Relaxed point defects in Mg3WO6 (P21/c)

Each is one defect in a periodic cell, named by the atoms that it adds and removes. Nearby atoms may have rearranged, and its site needn't be the most stable one. Unless it was free, the lattice is the bulk crystal's, which may come from another functional.

One interstitial H atom (HMg24O48W8, charge -1), loosely relaxed in r2SCAN:
81
Lattice="-10.1919 0 -0.0027 -5.0625 5.3002 7.5518 5.0625 5.3002 -7.5518" pbc="T T T"
O -4.419 5.697 -5.579
O 0.589 5.77 -5.603
Mg -2.527 4.994 -5.481
Mg 2.528 5.076 -5.449
O -0.919 3.866 -4.485
O -6.06 3.862 -4.436
O -6.601 6.445 -4.352
O -1.672 6.308 -4.138
W -5.11 5.401 -3.772
W -0.038 5.418 -3.755
Mg -2.537 2.713 -3.718
Mg -7.641 2.744 -3.637
O -3.479 4.472 -3.443
O 1.65 4.592 -3.39
O 0.711 7.147 -3.345
O -4.288 7.022 -3.163
O -5.743 4.941 -2.028
O -0.636 4.946 -2.01
Mg -2.603 5.624 -1.957
O -6.982 2.214 -1.776
O -1.841 2.262 -1.828
O -6.976 7.533 -1.845
O -1.883 7.595 -1.802
Mg -5.127 2.915 -1.67
Mg -7.673 5.465 -1.671
Mg -5.072 8.209 -1.654
Mg 0.024 8.22 -1.698
Mg 0.125 2.94 -1.582
O -3.429 4.156 -0.72
O -8.632 9.331 -0.733
O -3.465 9.43 -0.656
O -8.548 4.068 -0.598
O -9.172 6.815 -0.592
O -4.053 1.561 -0.547
O -4.06 6.87 -0.507
O -9.185 1.558 -0.445
W -2.542 2.612 -0.047
Mg -5.059 5.25 0.04
W -7.658 7.837 -0.023
W -2.535 7.865 0.027
Mg -10.128 5.219 0.091
Mg -10.179 10.542 0.057
Mg -5.074 10.521 0.051
W -7.563 2.463 0.197
O -6.957 0.582 0.28
O -5.911 3.456 0.275
O -0.906 3.479 0.342
O -5.977 8.664 0.34
O -0.883 8.756 0.391
O -1.739 0.942 0.548
O -6.886 6.146 0.468
O -1.73 6.232 0.574
H -6.791 2.062 1.623
O -3.145 3.087 1.736
O -8.287 8.317 1.719
O -8.475 3.148 1.805
O -3.195 8.368 1.763
Mg -10.318 2.367 1.865
Mg -5.027 2.526 1.999
O -4.399 5.72 1.954
O -9.512 5.775 1.971
Mg -10.263 7.714 1.99
Mg -5.123 7.698 1.984
Mg -7.632 5.061 2.084
Mg -2.496 5.067 2.112
O -11.089 3.867 3.079
O -6.017 3.889 3.1
O -6.586 6.441 3.181
O -11.694 6.437 3.26
Mg -12.696 2.736 3.837
Mg -7.655 2.755 3.783
W -10.181 5.404 3.786
W -5.069 5.435 3.804
O -8.498 4.568 4.143
O -3.412 4.571 4.147
O -9.374 7.068 4.338
O -4.316 7.11 4.307
O -10.792 4.886 5.512
O -5.738 4.967 5.523
Mg -7.698 5.577 5.756
Mg -12.719 5.567 5.887

One interstitial H atom (HMg24O48W8, atomic moments summing to 0.9 μB), loosely relaxed in r2SCAN:
81
Lattice="-10.1919 0 -0.0027 -5.0625 5.3002 7.5518 5.0625 5.3002 -7.5518" pbc="T T T"
Mg -0.029 5.261 -7.467
O -4.467 5.709 -5.602
O 0.687 5.763 -5.641
H -1.627 6.507 -5.58
Mg 2.561 5.057 -5.461
Mg -2.654 4.887 -5.427
O -6.035 3.872 -4.45
O -0.992 3.919 -4.486
O -1.594 6.528 -4.531
O -6.63 6.438 -4.331
W -5.13 5.429 -3.76
W 0.04 5.384 -3.79
Mg -2.555 2.732 -3.686
Mg -7.631 2.757 -3.7
O -3.442 4.564 -3.433
O 0.719 7.163 -3.362
O 1.717 4.574 -3.349
O -4.338 7.094 -3.248
O -5.741 4.937 -2.016
O -0.666 4.911 -2.001
O -6.958 2.254 -1.797
O -1.871 2.258 -1.823
Mg -2.581 5.545 -1.779
O -1.899 7.548 -1.848
O -6.979 7.567 -1.836
Mg -5.059 2.92 -1.662
Mg 0.021 2.945 -1.665
Mg -7.672 5.569 -1.74
Mg -5.08 8.239 -1.668
Mg 0.004 8.212 -1.713
O -3.481 4.099 -0.678
O -8.579 9.403 -0.674
O -3.496 9.4 -0.688
O -4.049 1.546 -0.559
O -9.142 1.552 -0.559
O -8.559 4.126 -0.641
O -9.171 6.847 -0.595
O -4.084 6.852 -0.545
W -7.65 2.611 0.006
W -2.532 2.564 -0.003
Mg -10.195 5.251 0.034
W -7.658 7.852 -0.01
W -2.564 7.864 -0.003
Mg -10.18 10.545 0.046
Mg -5.074 5.232 0.07
O -0.896 8.726 0.347
O -5.958 3.389 0.407
O -0.857 3.418 0.35
O -6.002 8.715 0.366
O -1.757 0.887 0.509
O -6.885 6.156 0.467
O -1.777 6.186 0.504
O -6.895 0.862 0.606
O -8.321 8.277 1.74
O -3.185 8.341 1.743
O -8.301 3.049 1.758
O -3.117 3.085 1.755
O -9.525 5.72 1.95
Mg -10.241 2.41 1.975
O -4.407 5.726 1.955
Mg -10.274 7.7 1.985
Mg -5.136 7.734 2.009
Mg -4.992 2.508 2.115
Mg -7.612 5.082 2.103
Mg -2.503 5.078 2.097
O -11.08 3.87 3.116
O -6.027 3.928 3.109
O -11.692 6.447 3.22
O -6.582 6.476 3.19
Mg -12.691 2.756 3.836
Mg -7.639 2.768 3.83
W -10.18 5.422 3.789
W -5.08 5.451 3.793
O -8.506 4.585 4.144
O -3.418 4.582 4.141
O -9.392 7.097 4.307
O -4.3 7.133 4.286
O -10.831 4.963 5.534
O -5.724 4.97 5.528
Mg -12.78 5.578 5.788
Mg -7.687 5.573 5.789

One interstitial F atom (FMg24O48W8, charge -1), loosely relaxed in r2SCAN:
81
Lattice="-10.1919 0 -0.0027 -5.0625 5.3002 7.5518 5.0625 5.3002 -7.5518" pbc="T T T"
Mg -2.57 5.088 -5.554
O 0.693 5.645 -5.593
O -4.467 5.667 -5.591
Mg 2.588 5.015 -5.397
O -0.821 3.716 -4.458
O -6.039 3.849 -4.415
O -1.496 6.344 -4.38
O -6.588 6.427 -4.334
Mg -2.521 2.72 -3.778
W -0.011 5.272 -3.768
Mg -7.614 2.688 -3.706
W -5.077 5.421 -3.746
Mg -2.536 7.965 -3.74
Mg -7.58 7.978 -3.621
O -3.418 4.519 -3.396
O 1.684 4.533 -3.382
O 0.777 7.053 -3.292
O -4.291 7.048 -3.177
O -0.724 4.951 -2.073
O -5.701 4.913 -2.049
O -6.901 2.307 -1.777
O -1.897 2.299 -1.835
Mg -4.972 2.883 -1.819
O -6.88 7.501 -1.763
O -1.859 7.505 -1.826
Mg -0.028 2.805 -1.712
Mg -2.647 5.51 -1.688
Mg 0.081 8.132 -1.679
Mg -7.661 5.306 -1.582
Mg -5.018 8.28 -1.632
O -3.951 1.415 -0.754
O -8.896 3.9 -0.838
O -8.631 9.336 -0.704
O -3.395 9.37 -0.707
O -3.615 4.03 -0.628
O -9.239 1.551 -0.505
O -8.99 6.716 -0.537
O -4.111 6.877 -0.455
W -2.583 2.492 0.02
W -7.684 2.612 0.017
Mg -10.197 5.189 0.031
W -7.584 7.902 0.01
W -2.502 7.861 -0.002
Mg -5.151 0.114 0.082
Mg -5.11 5.24 0.101
Mg -10.167 10.477 0.053
O -6.884 4.364 0.167
O -7.088 0.735 0.314
O -5.972 8.911 0.271
O -0.993 3.431 0.361
O -1.814 6.088 0.416
O -0.819 8.615 0.413
O -1.735 0.869 0.564
F -5.646 2.533 0.649
O -6.62 6.579 0.887
Mg -5.091 7.677 1.739
O -8.306 2.879 1.787
O -3.166 2.972 1.768
O -3.141 8.301 1.753
O -8.28 8.419 1.759
Mg -10.298 2.312 1.862
O -9.464 5.644 1.897
Mg -7.518 5.016 2.024
O -4.394 5.66 2.004
Mg -2.495 4.987 2.064
Mg -10.15 7.71 2.099
Mg -4.962 2.332 2.392
O -11.082 3.808 3.043
O -6.008 3.83 3.117
O -11.682 6.383 3.162
O -6.637 6.304 3.431
W -10.171 5.337 3.72
W -5.052 5.377 3.827
O -8.537 4.472 4.13
O -9.377 7.067 4.145
O -3.4 4.462 4.186
O -4.22 7.002 4.354
O -10.826 4.953 5.454
O -5.705 4.881 5.577
Mg -7.648 5.56 5.639
Mg -12.762 5.566 5.893

One interstitial F atom (FMg24O48W8, charge +1), loosely relaxed in r2SCAN:
81
Lattice="-10.1919 0 -0.0027 -5.0625 5.3002 7.5518 5.0625 5.3002 -7.5518" pbc="T T T"
O -4.453 5.645 -5.637
O 0.631 5.677 -5.574
Mg -2.509 5.009 -5.466
Mg 2.515 4.986 -5.473
O -6.004 3.756 -4.5
O -0.957 3.784 -4.346
O -1.531 6.356 -4.301
O -6.697 6.297 -4.249
W -5.121 5.296 -3.816
Mg -2.577 2.643 -3.724
Mg -7.598 2.67 -3.714
W -0.031 5.357 -3.749
Mg -2.567 7.948 -3.737
Mg -7.676 7.959 -3.74
O 1.616 4.415 -3.461
O -3.454 4.471 -3.425
O -4.348 7.022 -3.369
O 0.835 6.95 -3.111
O -5.744 4.89 -2.054
O -0.664 4.912 -1.986
Mg -7.698 5.51 -1.952
O -6.963 2.232 -1.844
O -1.865 2.21 -1.808
Mg 0.038 2.869 -1.776
Mg -2.619 5.508 -1.826
O -1.913 7.522 -1.847
Mg -5.021 8.139 -1.795
Mg -5.061 2.904 -1.669
O -6.958 7.492 -1.699
Mg -0.058 8.187 -1.7
O -8.59 4.104 -0.747
O -3.44 4.072 -0.656
O -4.021 6.74 -0.654
O -3.581 9.342 -0.664
O -8.668 9.382 -0.729
O -9.155 1.521 -0.588
O -4.073 1.559 -0.548
O -9.239 6.857 -0.455
Mg -5.051 0.015 0.003
W -2.512 2.534 0.019
W -7.665 2.586 -0.032
Mg -10.198 5.154 0.041
Mg -5.051 5.197 0.045
W -2.592 7.809 -0.01
W -7.812 7.91 -0.019
Mg -0.054 10.546 0.035
O -5.994 3.446 0.316
O -0.938 8.712 0.294
O -0.875 3.372 0.435
O -1.811 0.827 0.528
F -7.001 5.87 0.475
O -6.83 0.996 0.555
O -1.739 6.183 0.561
O -5.913 7.962 0.646
O -6.397 9.326 0.552
O -8.288 3.027 1.731
O -3.17 8.272 1.749
Mg -5.183 2.317 1.827
O -3.207 2.964 1.763
O -8.351 8.16 1.765
O -4.428 5.622 1.949
Mg -10.35 7.563 1.86
O -9.549 5.622 1.964
Mg -10.182 2.371 2.063
Mg -2.511 4.971 2.074
Mg -7.675 4.958 2.163
Mg -4.975 7.612 2.373
O -5.977 3.721 3.101
O -11.13 3.774 3.154
O -11.718 6.338 3.238
O -6.611 6.313 3.227
W -5.11 5.249 3.772
W -10.201 5.348 3.803
O -8.534 4.446 4.139
O -3.449 4.448 4.178
O -4.271 6.99 4.241
O -9.377 6.968 4.358
O -10.854 4.88 5.541
O -5.776 4.91 5.515
Mg -12.794 5.581 5.707
Mg -7.734 5.538 5.753

One interstitial F atom (FMg24O48W8, charge +3), loosely relaxed in r2SCAN:
81
Lattice="-10.1919 0 -0.0027 -5.0625 5.3002 7.5518 5.0625 5.3002 -7.5518" pbc="T T T"
Mg 2.572 5.046 -5.738
F -4.387 5.74 -5.583
O 0.678 5.74 -5.633
Mg -2.45 5.094 -5.44
O -0.916 3.867 -4.483
O -6.558 6.204 -4.389
O -1.486 6.441 -4.24
O -5.931 3.711 -4.027
Mg -2.521 2.785 -3.784
W 0.061 5.371 -3.822
Mg 2.484 2.656 -3.744
W -5.083 5.609 -3.459
O 1.666 4.477 -3.406
O -3.481 4.662 -3.449
O 0.911 6.989 -3.227
O -4.268 7.186 -3.138
O -0.596 4.954 -2.043
O -1.906 2.332 -1.885
O -5.794 5.117 -1.886
O -6.923 7.616 -1.908
Mg 0.128 8.273 -1.881
O -7.04 2.235 -1.771
Mg -2.451 5.633 -1.788
Mg -7.866 5.677 -1.819
O -1.821 7.658 -1.775
Mg 0.027 2.947 -1.733
Mg -5.181 2.989 -1.553
Mg -5.012 8.36 -1.591
O -8.526 9.505 -0.785
O -3.485 4.231 -0.695
O -4.062 1.612 -0.631
O -8.526 4.184 -0.648
O -3.414 9.526 -0.595
O -4.025 6.942 -0.486
O -9.198 6.98 -0.514
O -9.298 1.71 -0.327
W -2.575 2.665 -0.066
Mg -10.144 5.242 -0.063
W -7.528 7.997 -0.094
Mg -5.1 0.053 0.01
W -7.651 2.61 0.03
W -2.527 7.955 0.02
Mg -5.089 5.328 0.101
O -0.976 3.603 0.313
O -5.881 8.818 0.279
O -5.984 3.512 0.36
O -1.661 1.051 0.477
O -6.855 6.31 0.482
O -0.956 8.967 0.538
O -6.838 0.975 0.599
O -1.606 6.333 0.55
Mg -10.039 7.508 1.268
Mg -10.216 2.346 1.557
O -8.142 8.462 1.62
O -3.205 3.03 1.706
O -8.28 3.058 1.798
O -3.169 8.327 1.804
Mg -5.173 2.419 1.949
Mg -2.563 5.072 1.923
O -4.408 5.777 1.941
Mg -5.141 7.733 1.907
Mg -7.563 5.087 2.033
O -9.5 5.701 1.96
O -10.992 3.64 3.02
O -6.013 3.871 3.082
O -9.997 8.103 3.149
O -6.575 6.453 3.198
O -11.799 6.197 3.367
W -10.263 5.177 3.645
Mg -2.506 2.657 3.707
Mg -7.561 2.816 3.829
W -5.08 5.406 3.753
O -3.481 4.418 4.051
O -8.516 4.682 4.186
O -9.548 7.276 4.268
O -4.232 6.983 4.421
O -10.772 4.955 5.478
O -5.726 4.953 5.509
Mg -12.726 5.575 5.48
Mg -7.617 5.614 5.771
Mg -5.042 5.262 7.424

One interstitial F atom (FMg24O48W8, atomic moments summing to 0.9 μB), loosely relaxed in r2SCAN:
81
Lattice="-10.1919 0 -0.0027 -5.0625 5.3002 7.5518 5.0625 5.3002 -7.5518" pbc="T T T"
Mg 2.558 5.063 -5.896
Mg -2.444 4.995 -5.683
O -4.43 5.611 -5.577
O 0.636 5.631 -5.487
O -5.885 3.499 -4.346
O -0.818 3.54 -4.229
O -6.77 6.035 -4.186
O -1.657 6.092 -4.135
W -5.096 5.145 -3.85
Mg 2.513 7.841 -3.813
Mg -2.575 7.882 -3.827
W 0.011 5.282 -3.728
O -3.554 4.183 -3.29
O 1.501 4.216 -3.187
O -4.176 6.725 -3.173
O 0.875 6.821 -3.059
Mg -0.086 2.926 -2.296
Mg -7.586 5.531 -2.137
Mg -2.613 5.57 -2.135
Mg -5.111 8.138 -2.092
O -5.715 4.875 -1.998
Mg -4.977 2.938 -1.887
O -0.715 4.948 -1.944
O -6.955 2.328 -1.756
O -1.907 2.263 -1.741
O -6.985 7.453 -1.741
O -1.92 7.57 -1.737
Mg 0.053 8.185 -1.731
O -8.576 9.355 -0.771
O -9.372 3.17 -0.566
O -3.375 4.349 -0.613
F -8.738 1.049 -0.493
O -4.241 7.203 -0.432
O -3.264 9.759 -0.389
O -4.148 1.796 -0.335
O -8.067 4.681 -0.337
O -9.306 6.989 -0.248
Mg -5.095 5.371 -0.061
W -7.561 2.729 -0.017
W -2.547 2.754 0.006
Mg 0.022 5.177 -0.04
W -7.662 7.93 0.013
W -2.579 7.969 0.023
Mg -0.018 10.533 -0.031
O -6.02 3.672 0.48
O -0.982 8.947 0.504
O -1.452 1.233 0.63
O -6.229 9.071 0.591
O -6.634 1.209 0.738
O -6.64 6.47 0.721
O -1.69 6.463 0.723
O -1.201 3.842 0.763
Mg -5.131 2.314 1.694
Mg -10.234 7.576 1.665
Mg -5.156 7.689 1.745
Mg -10.259 2.421 1.767
O -3.251 2.928 1.833
O -8.308 2.981 1.795
Mg -7.574 5.025 1.805
O -8.342 8.299 1.816
O -3.234 8.34 1.84
Mg -2.501 4.986 1.956
O -4.434 5.651 1.985
O -9.529 5.582 2.086
O -5.912 3.558 3.162
O -10.956 3.496 3.379
O -6.734 6.089 3.403
O -11.803 6.081 3.458
W -5.083 5.167 3.737
Mg -7.669 7.847 3.705
Mg -2.537 7.891 3.734
W -10.159 5.215 3.842
O -3.496 4.234 4.154
O -8.637 4.186 4.385
O -4.152 6.741 4.411
O -9.258 6.752 4.506
Mg -12.791 5.523 5.464
Mg -7.628 5.543 5.536
O -5.723 4.856 5.563
O -10.867 4.873 5.653
Mg -10.17 5.316 7.517

One interstitial F atom (FMg24O48W8, charge +2, atomic moments summing to 0.9 μB), loosely relaxed in r2SCAN:
81
Lattice="-10.1919 0 -0.0027 -5.0625 5.3002 7.5518 5.0625 5.3002 -7.5518" pbc="T T T"
Mg -0.009 5.261 -7.495
F -4.362 5.755 -5.746
O 0.732 5.749 -5.614
Mg -2.436 5.119 -5.481
Mg 2.627 5.078 -5.541
O -0.852 3.934 -4.547
O -5.945 3.969 -4.503
O -6.514 6.448 -4.453
O -1.438 6.508 -4.387
W 0.069 5.471 -3.809
Mg -7.62 2.773 -3.741
Mg -2.317 2.939 -3.732
W -5.138 5.465 -3.608
O -3.384 4.791 -3.542
O 1.719 4.605 -3.418
O -4.347 7.142 -3.269
O 0.821 7.111 -3.23
O -0.645 4.957 -2.095
O -5.782 5.002 -1.982
O -1.93 2.301 -1.861
O -6.977 7.566 -1.881
O -1.872 7.61 -1.854
O -6.975 2.291 -1.832
Mg -2.541 5.626 -1.757
Mg 0.018 2.977 -1.693
Mg -7.795 5.636 -1.738
Mg 0.036 8.258 -1.733
Mg -5.079 8.236 -1.648
Mg -5.141 2.983 -1.457
O -8.554 9.464 -0.792
O -8.587 4.146 -0.676
O -3.512 4.159 -0.735
O -3.443 9.484 -0.692
O -4.049 6.906 -0.553
O -9.221 1.622 -0.504
O -9.184 6.919 -0.532
O -4.098 1.61 -0.42
W -7.63 7.945 -0.056
W -7.682 2.599 0.009
W -2.566 2.622 -0.022
Mg -10.184 5.297 0.032
W -2.526 7.935 -0.031
Mg -5.1 5.33 0.083
O -0.924 3.532 0.299
O -5.936 8.758 0.284
O -0.865 8.797 0.335
O -6.022 3.516 0.358
O -6.842 0.944 0.494
O -1.661 0.995 0.494
O -1.753 6.239 0.481
O -6.889 6.253 0.478
Mg -10.31 2.303 1.711
O -8.325 3.023 1.742
O -3.205 3.095 1.715
O -3.121 8.37 1.745
O -8.222 8.495 1.658
Mg -5.157 2.445 1.919
O -4.439 5.817 1.919
Mg -10.155 7.76 1.87
Mg -5.084 7.779 1.898
Mg -2.594 5.113 1.995
O -9.502 5.768 1.982
Mg -7.585 5.114 2.069
O -11.143 3.71 2.931
O -6.016 3.928 3.057
O -6.61 6.489 3.237
O -11.653 6.376 3.262
W -10.303 5.123 3.633
W -5.084 5.455 3.748
Mg -2.54 2.714 3.774
Mg -7.604 2.75 3.786
O -9.326 7.789 3.809
O -3.418 4.568 4.031
O -8.545 4.568 4.088
O -4.258 7.094 4.329
O -9.482 6.775 4.685
O -10.858 4.847 5.428
O -5.72 4.972 5.489
Mg -12.764 5.624 5.617
Mg -7.645 5.591 5.666
Mg -5.055 5.245 7.434

N in place of one O atom (Mg24NO47W8, charge -1), loosely relaxed in r2SCAN:
80
Lattice="-10.1919 0 -0.0027 -5.0625 5.3002 7.5518 5.0625 5.3002 -7.5518" pbc="T T T"
Mg -2.47 5.02 -5.777
Mg 2.62 5.047 -5.741
N -4.48 5.625 -5.552
O 0.644 5.663 -5.535
O -0.818 3.54 -4.34
O -5.896 3.466 -4.245
O -6.807 6.028 -4.099
O -1.665 6.074 -4.148
W -5.039 5.24 -3.906
W -0.013 5.205 -3.792
Mg -2.603 7.859 -3.85
Mg 2.526 7.857 -3.845
O -3.582 4.159 -3.192
O 1.472 4.154 -3.208
O 0.902 6.746 -3.116
O -4.159 6.751 -3.054
Mg -7.597 5.513 -2.151
Mg -5.1 2.958 -2.144
Mg -2.618 5.55 -2.092
Mg 0.063 2.929 -1.973
O -0.698 4.904 -1.963
Mg -5.059 8.186 -1.988
Mg 0.026 8.202 -2.019
O -5.775 4.851 -1.901
O -1.897 2.295 -1.763
O -7.006 7.577 -1.762
O -7.018 2.244 -1.749
O -1.91 7.578 -1.743
O -8.417 4.432 -0.523
O -8.413 9.726 -0.549
O -3.331 9.739 -0.537
O -9.306 1.908 -0.377
O -4.222 1.933 -0.421
O -3.282 4.486 -0.43
O -9.323 7.205 -0.39
O -4.216 7.201 -0.339
Mg -5.105 0.091 -0.086
Mg 0.007 0.08 -0.064
Mg -5.132 5.358 -0.105
Mg -0.012 5.385 -0.068
W -7.629 2.757 -0.017
W -2.561 2.756 -0.028
W -7.654 8.045 -0.026
W -2.55 8.064 -0.012
O -1.01 3.76 0.538
O -6.127 9.076 0.529
O -6.144 3.778 0.609
O -1.04 9.083 0.552
O -6.687 1.218 0.68
O -1.647 1.217 0.66
O -6.709 6.514 0.668
O -1.602 6.534 0.685
Mg -10.213 2.387 1.641
Mg -5.124 7.692 1.644
Mg -5.126 2.39 1.69
Mg -2.507 5.043 1.715
Mg -10.23 7.721 1.699
O -8.319 3.047 1.815
O -3.22 3.042 1.822
Mg -7.572 5.041 1.774
O -8.305 8.325 1.804
O -3.218 8.363 1.823
O -9.531 5.657 2.006
O -4.441 5.671 2.031
O -10.946 3.501 3.247
O -5.867 3.516 3.285
O -11.852 6.029 3.399
O -6.746 6.056 3.411
W -10.172 5.182 3.745
Mg -7.64 7.885 3.71
Mg -2.542 7.87 3.708
W -5.073 5.202 3.765
O -8.649 4.18 4.313
O -3.561 4.178 4.317
O -9.241 6.719 4.433
O -4.161 6.743 4.459
Mg -12.734 5.549 5.434
Mg -7.65 5.565 5.43
O -10.839 4.882 5.582
O -5.747 4.902 5.603

N in place of one O atom (Mg24NO47W8, charge +1), loosely relaxed in r2SCAN:
80
Lattice="-10.1919 0 -0.0027 -5.0625 5.3002 7.5518 5.0625 5.3002 -7.5518" pbc="T T T"
Mg -0.082 5.318 -7.521
Mg 2.446 5.019 -5.762
O 0.594 5.688 -5.561
Mg -2.53 5.048 -5.505
O -4.481 5.691 -5.516
O -5.882 3.493 -4.4
O -0.969 3.741 -4.396
O -6.839 6.029 -4.179
O -1.601 6.299 -4.184
W -5.245 5.105 -3.874
W -0.05 5.304 -3.758
Mg -7.631 7.885 -3.776
Mg -2.617 2.697 -3.735
O 1.489 4.229 -3.373
O -4.647 7.489 -3.424
O -3.509 4.619 -3.286
O 0.887 6.824 -3.103
Mg -7.724 5.541 -2.093
O -5.743 4.938 -2.034
O -0.659 4.908 -1.951
Mg 0.135 2.943 -1.901
Mg 0.093 8.249 -1.855
O -7.017 2.219 -1.832
Mg -2.528 5.58 -1.753
O -1.885 7.617 -1.828
O -1.861 2.358 -1.738
Mg -5.103 2.844 -1.674
O -7.062 7.502 -1.744
Mg -5.202 8.279 -1.612
O -8.467 4.264 -0.675
O -4.079 6.96 -0.581
O -8.469 9.572 -0.584
O -3.391 9.619 -0.553
O -3.381 4.291 -0.469
O -9.296 1.782 -0.368
O -4.092 1.711 -0.332
O -9.309 7.069 -0.345
W -7.617 2.661 -0.025
W -2.5 2.657 0.046
Mg -10.129 5.274 0.002
Mg -5.136 5.328 -0.01
W -7.659 7.942 0.036
W -2.548 8 -0.047
O -5.961 3.531 0.294
O -5.989 8.816 0.394
O -1.643 6.396 0.544
O -0.982 8.946 0.458
O -6.829 1.035 0.619
O -1.622 1.078 0.643
O -0.979 3.684 0.596
O -6.82 6.332 0.676
Mg -10.096 2.337 1.624
Mg -10.183 7.577 1.598
O -8.206 3.098 1.742
Mg -2.565 5.044 1.705
Mg -5.089 2.39 1.778
O -3.224 8.274 1.765
O -8.299 8.369 1.826
O -3.15 3.022 1.872
Mg -5.206 7.644 1.912
O -9.547 5.682 2.018
O -4.433 5.69 1.98
Mg -7.606 5.071 2.119
O -5.932 3.717 3.092
O -11.832 5.9 3.334
O -6.594 6.338 3.381
N -10.546 3.256 3.512
Mg -2.541 7.811 3.711
Mg -7.618 2.708 3.767
W -10.118 5.185 3.815
W -5.068 5.263 3.784
O -8.382 4.484 4.154
O -3.566 4.224 4.302
O -4.142 6.825 4.413
O -9.278 6.86 4.504
Mg -12.724 5.523 5.501
O -10.785 4.943 5.647
O -5.763 4.939 5.568
Mg -7.672 5.671 5.58
Mg -5.046 5.307 7.5

N in place of one O atom (Mg24NO47W8, charge +3, atomic moments summing to 1.5 μB), loosely relaxed in r2SCAN:
80
Lattice="-10.1919 0 -0.0027 -5.0625 5.3002 7.5518 5.0625 5.3002 -7.5518" pbc="T T T"
Mg -0.104 5.328 -7.474
Mg 2.407 5.045 -5.85
O -4.516 5.689 -5.543
O 0.581 5.716 -5.532
Mg -2.552 5.075 -5.449
O -5.942 3.435 -4.506
O -0.967 3.774 -4.412
O -6.823 6.041 -4.256
O -1.62 6.323 -4.133
W -5.304 4.999 -3.944
Mg 2.429 7.812 -3.776
Mg -2.53 2.742 -3.728
W -0.055 5.318 -3.738
O -3.544 4.62 -3.383
O -4.67 7.548 -3.393
O 1.478 4.257 -3.324
O 0.843 6.853 -3.058
O -5.78 4.92 -2.104
Mg -7.743 5.547 -2.011
Mg 0.13 2.941 -1.924
O -0.697 4.897 -1.943
Mg -2.573 5.591 -1.865
O -6.991 2.225 -1.798
O -1.859 2.326 -1.774
O -7.041 7.518 -1.782
O -1.935 7.625 -1.831
Mg 0.02 8.208 -1.777
Mg -5.113 3.02 -1.525
Mg -5.184 8.329 -1.461
O -8.452 9.552 -0.67
O -3.452 4.226 -0.618
O -8.497 4.251 -0.627
O -4.064 6.916 -0.631
O -3.454 9.572 -0.497
O -4.122 1.684 -0.363
O -9.295 1.764 -0.399
O -9.303 7.024 -0.326
W -7.63 2.65 -0.018
W -2.548 2.672 -0.002
Mg -10.175 5.24 -0.012
Mg -5.118 5.355 0.011
W -7.665 7.948 0.01
W -2.562 7.926 -0.002
O -5.991 3.571 0.318
O -5.995 8.826 0.385
O -0.98 8.912 0.352
O -1.646 1.023 0.482
O -1.042 3.681 0.641
O -6.803 6.339 0.613
O -1.649 6.372 0.609
O -6.835 1.046 0.658
Mg -10.113 2.25 1.434
Mg -10.186 7.577 1.516
Mg -5.137 2.384 1.784
O -3.175 2.968 1.824
O -8.256 3.08 1.771
O -3.239 8.276 1.769
O -8.302 8.372 1.788
Mg -2.52 5.008 1.866
O -4.397 5.7 1.935
Mg -5.23 7.657 1.921
Mg -7.551 5.058 2.018
O -9.515 5.679 2.092
O -5.954 3.755 3.055
O -6.561 6.361 3.306
O -11.741 5.988 3.373
N -10.493 3.025 3.491
W -5.04 5.284 3.73
Mg -2.566 7.862 3.725
Mg -7.549 2.79 3.778
W -9.98 5.614 3.937
O -3.468 4.289 4.117
O -8.438 4.603 4.235
O -4.132 6.833 4.403
O -9.355 7.185 4.491
Mg -12.734 5.527 5.441
O -10.765 4.908 5.532
O -5.674 4.882 5.522
Mg -7.496 5.559 5.858
Mg -15.182 5.263 7.465

N in place of one O atom (Mg24NO47W8, atomic moments summing to 0.7 μB), loosely relaxed in r2SCAN:
80
Lattice="-10.1919 0 -0.0027 -5.0625 5.3002 7.5518 5.0625 5.3002 -7.5518" pbc="T T T"
Mg -2.522 5.047 -5.794
Mg 2.567 5.042 -5.79
O -4.473 5.646 -5.516
O 0.626 5.669 -5.523
O -5.866 3.461 -4.26
O -0.801 3.516 -4.315
O -6.803 5.984 -4.124
O -1.696 6.042 -4.136
W -5.111 5.183 -3.776
W -0.028 5.181 -3.785
Mg 2.506 7.828 -3.827
Mg -2.592 7.858 -3.843
O -3.594 4.17 -3.189
O 1.482 4.151 -3.215
O -4.214 6.73 -3.089
O 0.907 6.723 -3.101
Mg -7.684 5.535 -2.118
Mg -2.586 5.552 -2.081
Mg -5.053 2.876 -2.033
Mg 0.092 2.917 -1.963
O -0.684 4.902 -1.951
Mg -5.058 8.239 -1.978
Mg 0.04 8.186 -2.001
O -5.784 4.875 -1.944
O -7.007 2.268 -1.764
O -1.917 7.581 -1.756
O -1.87 2.303 -1.732
O -6.999 7.565 -1.746
O -8.425 4.419 -0.527
O -8.41 9.739 -0.48
O -3.314 9.75 -0.499
O -9.289 1.872 -0.353
O -4.195 1.922 -0.356
O -3.299 4.47 -0.445
O -9.302 7.204 -0.374
O -4.204 7.193 -0.362
Mg -5.102 0.092 -0.06
Mg -0.013 0.06 -0.071
Mg -5.122 5.378 -0.076
W -2.523 2.748 -0.013
W -7.611 2.757 -0.013
Mg 0.007 5.386 -0.046
W -7.627 8.046 -0.005
W -2.542 8.06 -0.014
O -6.106 3.763 0.55
O -6.096 9.054 0.524
O -1.005 3.775 0.554
O -1.029 9.077 0.57
O -6.694 1.213 0.679
O -1.605 1.214 0.686
O -6.717 6.502 0.693
O -1.596 6.532 0.664
Mg -10.172 2.356 1.593
Mg -5.091 2.397 1.689
Mg -2.545 5.064 1.66
Mg -10.188 7.711 1.66
Mg -5.115 7.683 1.672
O -8.288 3.055 1.811
O -3.182 3.061 1.846
Mg -7.581 5.047 1.828
O -3.213 8.343 1.824
O -8.286 8.365 1.825
O -9.514 5.733 2.035
O -4.453 5.67 2.034
N -10.85 3.467 3.275
O -5.869 3.518 3.253
O -11.88 5.96 3.364
O -6.739 6.046 3.439
Mg -7.633 7.871 3.718
Mg -2.549 7.855 3.706
W -10.189 5.231 3.765
W -5.068 5.188 3.779
O -8.695 4.134 4.338
O -3.578 4.149 4.363
O -9.166 6.729 4.496
O -4.143 6.725 4.467
Mg -7.66 5.552 5.429
Mg -12.76 5.543 5.486
O -5.757 4.882 5.606
O -10.846 4.962 5.622
